Relaxed structures: P63mc AlN(10-10) on Cm InGa3N4(010) [wurtzite (11-20)]

4 cells of AlN(10-10) on 1 of InGa3N4(010), with [1-213] along [001]; the film is strained by +3.3% and −5.0% in the plane and +0.7% along its normal. The learned potential PET-MAD placed the film on the substrate, for up to three pairs of terminations. DFT then relaxed up to 6 Å on each side of the interface, with the rest of the substrate held and the rest of the film rigid, and the same atoms of each slab alone.

The interface (56 Al, 42 Ga, 14 In and 112 N atoms), relaxed in r2SCAN+rVV10:
224
Lattice="5.6767 0 0 0.0513 10.6655 0 0 0 53.76" pbc="T T F"
N 0.993 0.773 6.725
N 2.895 3.227 6.937
In 2.765 5.261 6.877
N 0.87 6.091 6.882
N 2.797 8.745 7.066
Ga 2.637 10.587 7.148
Ga 1.182 2.551 7.179
Ga 1.158 7.874 7.229
In 5.63 0.019 8.399
N 3.924 6.105 8.428
N 3.65 0.702 8.541
Ga 3.817 2.658 8.516
N 0.016 3.348 8.528
Ga 5.699 5.362 8.466
Ga 3.828 8.039 8.537
N 5.69 8.57 8.594
N 1.018 0.766 10.109
In 2.882 5.346 10.126
N 0.857 5.998 10.149
Ga 2.792 0.013 10.182
Ga 0.97 2.702 10.195
N 2.871 3.216 10.172
Ga 0.977 7.957 10.205
N 2.851 8.668 10.189
In 0.002 0 11.788
N 3.672 0.67 11.788
Ga 3.78 2.625 11.788
N 5.662 3.346 11.788
Ga 5.674 5.354 11.788
N 3.914 6.117 11.788
Ga 3.816 8.043 11.788
N 0.043 8.541 11.788
Ga 2.81 0.021 13.419
N 1.05 0.784 13.419
Ga 0.952 2.711 13.419
N 2.856 3.208 13.419
In 2.866 5.333 13.419
N 0.859 6.002 13.419
Ga 0.968 7.957 13.419
N 2.85 8.679 13.419
In 0.002 0 15.051
N 3.672 0.67 15.051
Ga 3.78 2.625 15.051
N 5.662 3.346 15.051
Ga 5.674 5.354 15.051
N 3.914 6.117 15.051
Ga 3.816 8.043 15.051
N 0.043 8.541 15.051
Ga 2.81 0.021 16.683
N 1.05 0.784 16.683
Ga 0.952 2.711 16.683
N 2.856 3.208 16.683
In 2.866 5.333 16.683
N 0.859 6.002 16.683
Ga 0.968 7.957 16.683
N 2.85 8.679 16.683
In 0.002 0 18.315
N 3.672 0.67 18.315
Ga 3.78 2.625 18.315
N 5.662 3.346 18.315
Ga 5.674 5.354 18.315
N 3.914 6.117 18.315
Ga 3.816 8.043 18.315
N 0.043 8.541 18.315
Ga 2.81 0.021 19.946
N 1.05 0.784 19.946
Ga 0.952 2.711 19.946
N 2.856 3.208 19.946
In 2.866 5.333 19.946
N 0.859 6.002 19.946
Ga 0.968 7.957 19.946
N 2.85 8.679 19.946
In 0.002 0 21.578
N 3.672 0.67 21.578
Ga 3.78 2.625 21.578
N 5.662 3.346 21.578
Ga 5.674 5.354 21.578
N 3.914 6.117 21.578
Ga 3.816 8.043 21.578
N 0.043 8.541 21.578
Ga 2.81 0.021 23.21
N 1.05 0.784 23.21
Ga 0.952 2.711 23.21
N 2.856 3.208 23.21
In 2.866 5.333 23.21
N 0.859 6.002 23.21
Ga 0.968 7.957 23.21
N 2.85 8.679 23.21
Ga 3.811 2.617 24.737
N 5.65 3.358 24.75
N 3.773 0.657 24.819
Ga 5.597 5.377 24.852
N 3.819 6.12 24.901
Ga 3.831 8.047 24.854
N 0.067 8.543 24.855
In 0.163 10.659 24.918
N 2.779 3.258 26.296
Ga 0.951 2.71 26.367
N 1.298 0.795 26.489
In 2.636 5.367 26.497
N 0.625 6.086 26.549
Ga 0.97 8.014 26.537
N 2.911 8.665 26.549
Ga 3.108 10.635 26.504
Ga 3.972 2.515 27.537
N 5.496 3.452 27.694
N 4.136 0.731 28.003
Ga 5.271 5.259 28.054
Ga 3.908 7.92 28.124
N 0.101 8.676 28.111
In 0.653 0.146 28.328
N 3.332 6.042 28.334
Al 3.94 0.639 29.873
N 0.177 5.225 29.908
Al 1.87 6.112 29.882
N 1.324 2.33 29.981
Al 0.073 8.65 29.993
N 2.431 10.327 29.985
N 4.126 7.811 30.115
Al 2.761 3.338 30.263
Al 0.05 3.444 30.664
N 4.152 2.336 30.808
Al 4.484 6.126 30.827
N 5.423 10.395 30.785
N 1.363 7.665 30.869
Al 2.844 8.792 30.916
Al 1.313 0.771 30.961
N 2.914 5.019 30.951
N 0.576 3.739 32.563
Al 0.801 7.402 32.649
Al 4.995 10.074 32.633
N 1.983 1.062 32.681
Al 3.603 2.069 32.651
Al 2.191 4.761 32.676
N 4.888 6.403 32.654
N 3.414 9.07 32.687
Al 5.028 4.756 33.541
N 4.84 1.052 33.57
Al 0.743 2.123 33.556
N 3.43 3.706 33.581
N 2.038 6.389 33.592
Al 3.632 7.423 33.562
N 0.589 9.058 33.553
Al 2.18 10.091 33.59
N 1.285 2.394 35.345
N 5.556 5.06 35.345
N 4.149 7.726 35.345
N 2.743 10.393 35.345
Al 4.29 0.755 35.356
Al 2.883 3.422 35.356
Al 1.477 6.088 35.356
Al 0.071 8.755 35.356
Al 1.451 0.756 36.272
N 4.123 2.394 36.283
Al 0.045 3.422 36.272
N 2.717 5.06 36.283
Al 4.315 6.088 36.272
N 1.311 7.727 36.283
Al 2.909 8.755 36.272
N 5.581 10.393 36.283
N 1.988 1.06 38.05
N 0.582 3.727 38.05
N 4.852 6.393 38.05
N 3.446 9.059 38.05
Al 3.586 2.089 38.061
Al 2.18 4.755 38.061
Al 0.774 7.421 38.061
Al 5.044 10.088 38.061
N 4.827 1.061 38.988
Al 0.748 2.089 38.977
N 3.42 3.727 38.988
Al 5.019 4.755 38.977
N 2.014 6.393 38.988
Al 3.612 7.422 38.977
N 0.608 9.06 38.988
Al 2.206 10.088 38.977
Al 4.29 0.755 40.766
N 1.285 2.394 40.755
Al 2.883 3.422 40.766
N 5.556 5.06 40.755
Al 1.477 6.088 40.766
N 4.149 7.726 40.755
Al 0.071 8.755 40.766
N 2.743 10.393 40.755
Al 1.451 0.756 41.682
N 4.123 2.394 41.693
Al 0.045 3.422 41.682
N 2.717 5.06 41.693
Al 4.315 6.088 41.682
N 1.311 7.727 41.693
Al 2.909 8.755 41.682
N 5.581 10.393 41.693
N 1.997 1.061 43.461
Al 3.597 2.095 43.478
N 0.591 3.728 43.461
Al 2.191 4.761 43.478
N 4.861 6.394 43.461
Al 0.784 7.427 43.478
N 3.455 9.06 43.461
Al 5.055 10.094 43.478
Al 0.736 2.081 44.345
Al 5.006 4.747 44.345
Al 3.6 7.413 44.345
Al 2.193 10.08 44.345
N 4.828 1.059 44.393
N 3.422 3.725 44.393
N 2.016 6.392 44.393
N 0.609 9.058 44.393
N 1.323 2.395 46.175
N 5.593 5.061 46.175
N 4.187 7.728 46.175
N 2.781 10.394 46.175
Al 4.317 0.772 46.253
Al 2.91 3.439 46.253
Al 1.504 6.105 46.253
Al 0.098 8.771 46.253
Al 1.344 0.688 46.842
Al 5.614 3.354 46.842
Al 4.208 6.02 46.842
Al 2.802 8.687 46.842
N 4.154 2.402 47.053
N 2.748 5.069 47.053
N 1.341 7.735 47.053
N 5.612 10.402 47.053

The strained slab of P63mc AlN(10-10) alone (56 Al and 56 N atoms), relaxed in r2SCAN+rVV10:
112
Lattice="5.6767 0 0 0.0513 10.6655 0 0 0 30.24" pbc="T T F"
N 1.317 2.403 6.57
N 5.587 5.069 6.57
N 4.181 7.736 6.57
N 2.774 10.402 6.57
Al 4.183 0.686 6.789
Al 2.776 3.352 6.79
Al 1.37 6.019 6.79
Al 5.64 8.685 6.79
Al 1.481 0.775 7.373
Al 0.075 3.442 7.373
Al 4.345 6.108 7.373
Al 2.939 8.774 7.373
N 4.164 2.395 7.463
N 2.758 5.061 7.463
N 1.352 7.728 7.463
N 5.622 10.394 7.463
N 1.996 1.06 9.237
N 0.59 3.726 9.237
N 4.86 6.393 9.237
N 3.454 9.059 9.237
Al 3.583 2.082 9.286
Al 2.177 4.748 9.286
Al 0.77 7.414 9.286
Al 5.041 10.081 9.286
N 4.84 1.059 10.178
Al 0.764 2.096 10.153
N 3.434 3.725 10.178
Al 5.035 4.763 10.153
N 2.028 6.392 10.178
Al 3.628 7.429 10.153
N 0.621 9.058 10.178
Al 2.222 10.095 10.153
N 1.291 2.393 11.946
N 5.562 5.059 11.946
N 4.155 7.726 11.946
N 2.749 10.392 11.946
Al 4.296 0.755 11.957
Al 2.889 3.421 11.957
Al 1.483 6.087 11.957
Al 0.077 8.754 11.957
Al 1.458 0.755 12.873
N 4.13 2.393 12.884
Al 0.051 3.421 12.873
N 2.723 5.06 12.884
Al 4.322 6.088 12.873
N 1.317 7.726 12.884
Al 2.915 8.754 12.873
N 5.587 10.392 12.884
N 1.995 1.06 14.651
Al 3.593 2.088 14.662
N 0.588 3.726 14.651
Al 2.186 4.754 14.662
N 4.859 6.392 14.651
Al 0.78 7.421 14.662
N 3.452 9.059 14.651
Al 5.05 10.087 14.662
N 4.833 1.06 15.589
Al 0.754 2.088 15.578
N 3.426 3.726 15.589
Al 5.025 4.755 15.578
N 2.02 6.393 15.589
Al 3.618 7.421 15.578
N 0.614 9.059 15.589
Al 2.212 10.087 15.578
Al 4.296 0.755 17.367
N 1.291 2.393 17.356
Al 2.889 3.421 17.367
N 5.562 5.059 17.356
Al 1.483 6.087 17.367
N 4.155 7.726 17.356
Al 0.077 8.754 17.367
N 2.749 10.392 17.356
Al 1.458 0.755 18.283
N 4.13 2.393 18.294
Al 0.051 3.421 18.283
N 2.723 5.06 18.294
Al 4.322 6.088 18.283
N 1.317 7.726 18.294
Al 2.915 8.754 18.283
N 5.587 10.392 18.294
N 2.003 1.061 20.062
Al 3.603 2.094 20.079
N 0.597 3.727 20.062
Al 2.197 4.76 20.079
N 4.867 6.393 20.062
Al 0.79 7.427 20.079
N 3.461 9.06 20.062
Al 5.061 10.093 20.079
Al 0.742 2.08 20.946
Al 5.012 4.746 20.946
Al 3.606 7.413 20.946
Al 2.2 10.079 20.946
N 4.834 1.059 20.994
N 3.428 3.725 20.994
N 2.022 6.391 20.994
N 0.616 9.058 20.994
N 1.329 2.394 22.776
N 5.599 5.061 22.776
N 4.193 7.727 22.776
N 2.787 10.393 22.776
Al 4.323 0.772 22.854
Al 2.917 3.438 22.854
Al 1.51 6.104 22.854
Al 0.104 8.771 22.854
Al 1.35 0.687 23.443
Al 5.62 3.353 23.443
Al 4.214 6.02 23.443
Al 2.808 8.686 23.443
N 4.16 2.402 23.654
N 2.754 5.068 23.654
N 1.347 7.735 23.654
N 5.618 10.401 23.654
